Relaxed structures: Im-3m Nb(110) on Cmcm BaZnOS(010)

16 cells of Nb(110) on 5 of BaZnOS(010), with [2-2-1] along [201]; the film is strained by +0.7% and −3.1% in the plane and +1.8% along its normal. The learned potential PET-MAD placed the film on the substrate, for up to three pairs of terminations. DFT then relaxed up to 6 Å on each side of the interface, with the rest of the substrate held and the rest of the film rigid, and the same atoms of each slab alone.

The interface (Ba30Nb80O30S30Zn30), relaxed in r2SCAN+rVV10:
200
Lattice="-7.8639 6.0943 0 -3.932 -12.1887 0 0 0 43.2" pbc="T T F"
S -9.831 -4.57 6.954
S -5.899 -4.57 6.954
S -1.967 -4.57 6.954
S -5.899 1.525 6.954
S -1.967 1.525 6.954
Zn -3.934 -10.667 8.121
Ba -5.896 -7.621 8.121
Zn -7.866 -4.573 8.121
Zn -3.934 -4.573 8.121
Ba -9.829 -1.527 8.121
Ba -5.896 -1.527 8.121
Ba -1.965 -1.527 8.121
Zn -7.866 1.521 8.121
Zn -3.934 1.521 8.121
Ba -5.896 4.568 8.121
O -7.868 -9.116 9.415
O -3.936 -9.116 9.415
O -7.867 -6.131 9.405
O -3.935 -6.131 9.405
O -7.868 -3.021 9.415
O -3.936 -3.021 9.415
O -7.867 -0.036 9.405
O -3.935 -0.036 9.405
O -7.868 3.073 9.415
O -7.867 6.058 9.405
Zn -7.864 -7.619 10.704
Zn -3.932 -7.619 10.704
Zn -7.864 -1.524 10.704
Zn -3.932 -1.524 10.704
Zn -7.864 4.57 10.704
Ba -5.894 -10.663 10.759
Ba -9.826 -4.569 10.759
Ba -5.894 -4.569 10.759
Ba -1.962 -4.569 10.759
Ba -5.894 1.526 10.759
S -5.898 -7.618 11.899
S -9.83 -1.524 11.899
S -5.898 -1.524 11.899
S -1.966 -1.524 11.899
S -5.898 4.571 11.899
S -3.932 -10.665 13.351
S -7.864 -4.571 13.351
S -3.932 -4.571 13.351
S -7.864 1.524 13.351
S -3.932 1.524 13.351
Ba -7.864 -7.618 14.463
Ba -3.932 -7.618 14.463
Ba -7.864 -1.524 14.463
Ba -3.932 -1.524 14.463
Ba -7.864 4.571 14.463
Zn -9.83 -4.571 14.571
Zn -5.898 -4.571 14.571
Zn -1.966 -4.571 14.571
Zn -5.898 1.524 14.571
Zn -1.966 1.524 14.571
O -5.898 -9.142 15.834
O -9.83 -6.094 15.834
O -5.898 -6.094 15.834
O -1.966 -6.094 15.834
O -9.83 -3.047 15.834
O -5.898 -3.047 15.834
O -1.966 -3.047 15.834
O -5.898 0 15.834
O -1.966 0 15.834
O -5.898 3.047 15.834
Zn -5.898 -7.618 17.098
Zn -9.83 -1.524 17.098
Zn -5.898 -1.524 17.098
Zn -1.966 -1.524 17.098
Zn -5.898 4.571 17.098
Ba -3.932 -10.665 17.206
Ba -7.864 -4.571 17.206
Ba -3.932 -4.571 17.206
Ba -7.864 1.524 17.206
Ba -3.932 1.524 17.206
S -7.864 -7.618 18.318
S -3.932 -7.618 18.318
S -7.864 -1.524 18.318
S -3.932 -1.524 18.318
S -7.864 4.571 18.318
S -1.994 -4.595 19.728
S -5.894 1.502 19.738
S -5.862 -10.688 19.765
S -9.783 -4.545 19.836
S -5.957 -4.509 19.883
Ba -5.933 -7.615 20.766
Ba -1.945 -1.568 20.797
Zn -7.884 1.517 20.938
Zn -3.93 1.473 20.927
Ba -5.906 4.533 20.856
Zn -3.892 -10.711 20.997
Zn -3.919 -4.596 20.995
Ba -5.992 -1.54 21.034
Ba -9.76 -1.518 21.057
Zn -7.9 -4.553 21.192
O -7.883 0.01 22.146
O -4.038 -6.204 22.158
O -3.877 -0.087 22.178
O -3.936 3.008 22.178
O -7.902 3.066 22.233
O -3.95 -9.198 22.281
O -7.922 -6.192 22.305
O -3.757 -3.106 22.323
O -7.82 6.035 22.268
O -7.885 -3.121 22.62
Zn -4.223 -7.71 23.442
Ba -5.935 -10.629 23.468
Zn -7.947 -7.728 23.49
Zn -3.657 -1.547 23.488
Ba -5.947 1.234 23.493
Zn -7.822 4.529 23.538
Ba -5.811 -4.672 23.596
Ba -1.839 -4.614 23.579
Ba -9.9 -4.678 23.718
Zn -7.88 -2.205 24.552
S -5.883 4.049 24.837
S -6.16 -7.745 24.947
S -5.399 -1.623 24.916
S -1.801 -1.157 24.974
S -2.88 -7.091 25.083
Nb -4.285 -8.563 26.786
Nb -8.729 -6.906 26.846
Nb -4.07 -0.084 26.765
Nb -7.557 4.504 26.775
Nb -6.999 -9.356 26.866
Nb -6.045 -6.138 26.944
Nb -3.346 -5.469 26.928
Nb -7.705 -3.972 26.936
Nb -5.048 -3.217 26.88
Nb -2.393 -2.592 26.941
Nb -9.316 -1.764 26.883
Nb -6.753 -0.738 26.861
Nb -1.367 0.653 26.882
Nb -5.807 2.207 26.865
Nb -8.483 1.41 27.034
Nb -10.439 -4.698 27.085
Nb -4.831 -10.024 29.236
Nb -6.526 -7.765 29.213
Nb -3.813 -7.029 29.202
Nb -10.97 -6.235 29.217
Nb -7.219 -2.394 29.232
Nb -4.544 -1.634 29.199
Nb -1.885 -0.891 29.208
Nb -6.247 0.656 29.249
Nb -3.584 1.385 29.219
Nb -8.005 2.943 29.221
Nb -5.286 3.697 29.171
Nb -8.194 -5.464 29.279
Nb -5.516 -4.7 29.305
Nb -2.863 -3.972 29.311
Nb -9.928 -3.19 29.269
Nb -8.953 -0.136 29.253
Nb -7.011 -9.274 31.603
Nb -4.308 -8.512 31.603
Nb -8.732 -6.989 31.603
Nb -6.028 -6.227 31.603
Nb -3.325 -5.465 31.603
Nb -10.452 -4.703 31.603
Nb -7.748 -3.941 31.603
Nb -5.045 -3.18 31.603
Nb -2.342 -2.418 31.603
Nb -9.469 -1.656 31.603
Nb -6.766 -0.894 31.603
Nb -4.062 -0.133 31.603
Nb -1.359 0.629 31.603
Nb -8.486 1.391 31.603
Nb -5.783 2.153 31.603
Nb -7.503 4.438 31.603
Nb -4.801 -10.037 33.978
Nb -6.521 -7.752 33.978
Nb -3.818 -6.99 33.978
Nb -10.945 -6.229 33.978
Nb -8.242 -5.467 33.978
Nb -5.538 -4.705 33.978
Nb -2.835 -3.943 33.978
Nb -9.962 -3.181 33.978
Nb -7.259 -2.42 33.978
Nb -4.556 -1.658 33.978
Nb -1.852 -0.896 33.978
Nb -8.979 -0.134 33.978
Nb -6.276 0.628 33.978
Nb -3.573 1.39 33.978
Nb -7.996 2.913 33.978
Nb -5.293 3.675 33.978
Nb -7.015 -9.277 36.239
Nb -4.311 -8.516 36.239
Nb -8.735 -6.992 36.239
Nb -6.032 -6.23 36.239
Nb -3.328 -5.468 36.239
Nb -10.455 -4.707 36.239
Nb -7.752 -3.945 36.239
Nb -5.049 -3.183 36.239
Nb -2.345 -2.421 36.239
Nb -9.472 -1.66 36.239
Nb -6.769 -0.898 36.239
Nb -4.066 -0.136 36.239
Nb -1.362 0.626 36.239
Nb -8.489 1.388 36.239
Nb -5.786 2.15 36.239
Nb -7.506 4.435 36.239

The strained slab of Im-3m Nb(110) alone (Nb80), relaxed in r2SCAN+rVV10:
80
Lattice="-7.8639 6.0943 0 -3.932 -12.1887 0 0 0 22.4" pbc="T T F"
Nb -7.025 -9.262 6.567
Nb -4.322 -8.5 6.567
Nb -8.745 -6.976 6.567
Nb -6.042 -6.215 6.567
Nb -3.339 -5.453 6.567
Nb -10.465 -4.691 6.567
Nb -7.762 -3.929 6.567
Nb -5.059 -3.167 6.567
Nb -2.356 -2.405 6.567
Nb -9.482 -1.644 6.567
Nb -6.779 -0.882 6.567
Nb -4.076 -0.12 6.567
Nb -1.373 0.642 6.567
Nb -8.499 1.403 6.567
Nb -5.796 2.165 6.567
Nb -7.516 4.451 6.567
Nb -4.812 -10.022 8.826
Nb -6.532 -7.737 8.826
Nb -3.829 -6.975 8.826
Nb -10.956 -6.213 8.826
Nb -8.252 -5.451 8.826
Nb -5.549 -4.69 8.826
Nb -2.846 -3.928 8.826
Nb -9.972 -3.166 8.826
Nb -7.269 -2.404 8.826
Nb -4.566 -1.642 8.826
Nb -1.863 -0.881 8.826
Nb -8.989 -0.119 8.826
Nb -6.286 0.643 8.826
Nb -3.583 1.405 8.826
Nb -8.007 2.928 8.826
Nb -5.303 3.69 8.826
Nb -7.022 -9.259 11.197
Nb -4.319 -8.498 11.197
Nb -8.742 -6.974 11.197
Nb -6.039 -6.212 11.197
Nb -3.336 -5.451 11.197
Nb -10.463 -4.689 11.197
Nb -7.759 -3.927 11.197
Nb -5.056 -3.165 11.197
Nb -2.353 -2.403 11.197
Nb -9.479 -1.642 11.197
Nb -6.776 -0.88 11.197
Nb -4.073 -0.118 11.197
Nb -1.37 0.644 11.197
Nb -8.496 1.406 11.197
Nb -5.793 2.167 11.197
Nb -7.513 4.453 11.197
Nb -4.812 -10.023 13.572
Nb -6.532 -7.737 13.572
Nb -3.829 -6.976 13.572
Nb -10.956 -6.214 13.572
Nb -8.252 -5.452 13.572
Nb -5.549 -4.69 13.572
Nb -2.846 -3.929 13.572
Nb -9.973 -3.167 13.572
Nb -7.269 -2.405 13.572
Nb -4.566 -1.643 13.572
Nb -1.863 -0.881 13.572
Nb -8.99 -0.12 13.572
Nb -6.286 0.642 13.572
Nb -3.583 1.404 13.572
Nb -8.007 2.928 13.572
Nb -5.303 3.689 13.572
Nb -7.025 -9.263 15.833
Nb -4.322 -8.501 15.833
Nb -8.745 -6.977 15.833
Nb -6.042 -6.216 15.833
Nb -3.339 -5.454 15.833
Nb -10.466 -4.692 15.833
Nb -7.763 -3.93 15.833
Nb -5.059 -3.168 15.833
Nb -2.356 -2.407 15.833
Nb -9.483 -1.645 15.833
Nb -6.78 -0.883 15.833
Nb -4.076 -0.121 15.833
Nb -1.373 0.64 15.833
Nb -8.5 1.402 15.833
Nb -5.797 2.164 15.833
Nb -7.517 4.449 15.833
